Relaxed structures: Al0.3125Ga0.6875P0.75Sb0.25/Al0.9375Ga0.0625As on AlAs0.625P0.375(110)

Each layer is strained to the substrate's lattice, and an alloy is one quasirandom cell.

Bulk Al0.3125Ga0.6875P0.75Sb0.25, strained in its (110) plane (5 Al, 11 Ga, 12 P and 4 Sb atoms), relaxed in r2SCAN+rVV10:
32
Lattice="7.9055 0 0 0 11.18 0 0 0 7.9528" pbc="T T T"
Al 0.007 0.055 1.002
P 1.834 4.135 1.023
Sb 5.977 4.157 1.014
Al 3.753 5.443 0.986
Ga 0.089 5.762 1.012
P 1.925 9.824 1.014
P 6 9.821 1.02
Ga 3.964 11.084 1.118
P 0.02 1.35 3.007
P 3.927 1.349 3.014
Al 1.935 2.75 3.002
P 0.035 7.039 3.002
Sb 3.947 7.017 3
Ga 1.844 8.506 3.005
Ga 6.089 8.47 2.983
Al 5.952 2.634 3.119
P 1.91 4.159 4.947
P 6.013 4.156 4.934
Ga 0.017 5.642 4.944
P 1.916 9.821 4.95
Ga 3.941 11.046 4.861
Ga 0.024 0.024 4.964
Ga 3.963 5.361 4.969
P 5.998 9.812 4.95
Ga 6.103 2.766 6.816
P 0.036 1.343 6.933
Sb 3.94 1.38 6.944
Al 1.806 2.882 6.949
P 0.031 7.044 6.936
Sb 3.943 7.02 6.932
Ga 1.862 8.529 6.933
Ga 6.065 8.499 6.962

A superlattice of the two layers (40 Al, 32 As, 24 Ga, 24 P and 8 Sb atoms), relaxed in r2SCAN:
128
Lattice="7.9055 0 0 0 11.18 0 0 0 32.0592" pbc="T T T"
Al 3.783 5.549 0.822
P 1.93 4.134 1.026
Sb 5.936 4.142 0.992
P 1.962 9.828 1.036
P 5.95 9.823 1.037
Al 0.001 11.175 1.034
Ga 0.107 5.66 1.071
Ga 3.958 11.158 1.057
Sb 3.944 7 2.943
P 0.023 1.36 2.993
P 3.933 1.357 2.997
Al 1.96 2.756 2.998
P 0.033 7.032 3.002
Ga 1.857 8.498 3.018
Ga 6.072 8.464 2.989
Al 5.945 2.643 3.112
Ga 3.941 11.039 4.834
P 1.902 4.159 4.938
P 6.017 4.154 4.936
Ga 3.961 5.35 4.925
Ga 0.013 5.649 4.944
P 1.913 9.823 4.95
P 6.002 9.814 4.943
Ga 0.023 0.037 4.957
Ga 6.1 2.771 6.825
P 0.035 1.348 6.932
Sb 3.938 1.38 6.917
Al 1.807 2.884 6.935
P 0.03 7.044 6.931
Sb 3.944 7.01 6.901
Ga 1.864 8.525 6.928
Ga 6.064 8.497 6.944
Al 0.004 0.05 8.946
Al 3.753 5.456 8.938
Ga 0.089 5.758 8.949
P 5.995 9.821 8.944
P 1.839 4.138 8.956
Sb 5.972 4.154 8.988
P 1.925 9.826 8.953
Ga 3.962 11.086 9.047
P 3.924 1.341 10.947
Al 1.938 2.743 10.922
P 0.036 7.043 10.928
Ga 1.842 8.518 10.946
Ga 6.088 8.471 10.898
P 0.021 1.344 10.953
Sb 3.942 7.019 10.975
Al 5.949 2.621 11.094
Ga 0.004 5.622 12.846
P 5.998 9.821 12.849
Ga 3.945 11.053 12.806
Ga 0.011 0.045 12.93
P 6.008 4.143 12.918
P 1.902 4.15 12.851
Ga 3.957 5.339 12.941
P 1.91 9.826 12.902
Al 1.829 2.875 14.842
P 7.902 6.988 14.829
Ga 1.854 8.438 14.816
Ga 6.053 8.455 14.791
P 0.006 1.401 14.9
Sb 3.957 1.401 14.884
Ga 6.074 2.863 14.892
Sb 3.958 6.964 14.935
Al 0.004 0.074 16.88
As 1.921 4.196 16.911
As 5.989 4.199 16.939
Al 0.001 5.697 16.86
As 1.927 9.763 16.898
As 5.987 9.761 16.892
Al 3.958 11.092 17.011
Al 3.955 5.517 17.073
As 0.003 1.375 18.947
Al 1.959 2.802 18.931
Al 5.951 2.798 18.94
As 0.003 6.976 18.941
Al 1.962 8.396 18.931
Al 5.949 8.394 18.932
As 3.955 1.391 18.959
As 3.955 6.994 19.001
Al 3.952 0.021 20.983
As 1.983 4.179 20.961
As 5.926 4.181 20.956
Al 0.001 5.59 20.957
Al 3.955 5.606 20.997
As 1.984 9.775 20.954
As 5.925 9.778 20.957
Al 0.003 11.177 20.963
As 0.002 1.383 22.976
As 3.953 1.389 23.002
Al 1.975 2.803 22.987
Al 5.933 2.799 22.969
As 0.006 6.978 22.977
As 3.949 6.986 23
Al 1.976 8.404 22.979
Ga 5.932 8.4 22.988
Al 0.002 0.015 25.001
Al 3.951 0.011 25.018
As 1.973 4.181 25.011
As 5.933 4.186 24.974
Al -0.001 5.604 25.004
Al 3.954 5.592 24.994
As 1.974 9.775 25.005
As 5.932 9.778 25.02
As 3.956 1.399 27.034
As 7.901 1.395 27.019
Al 1.973 2.812 27.045
Al 5.932 2.819 26.991
As 3.955 6.977 26.992
As 7.902 6.971 27.036
Al 1.975 8.38 27.015
Al 5.93 8.392 27.043
Al 3.939 0.001 29.042
As 5.928 4.199 29.002
Al 3.949 5.624 29.01
As 1.976 9.763 29.022
Al 0.008 11.165 29.017
As 1.978 4.192 29.08
Al 0.004 5.618 29.079
As 5.924 9.767 29.076
Al 5.942 2.688 30.915
As 0.029 1.331 31.037
As 3.921 7.046 30.989
As 3.918 1.352 31.072
Al 1.954 2.814 31.109
As 0.031 7.031 31.103
Al 1.972 8.495 31.113
Ga 5.935 8.435 31.156
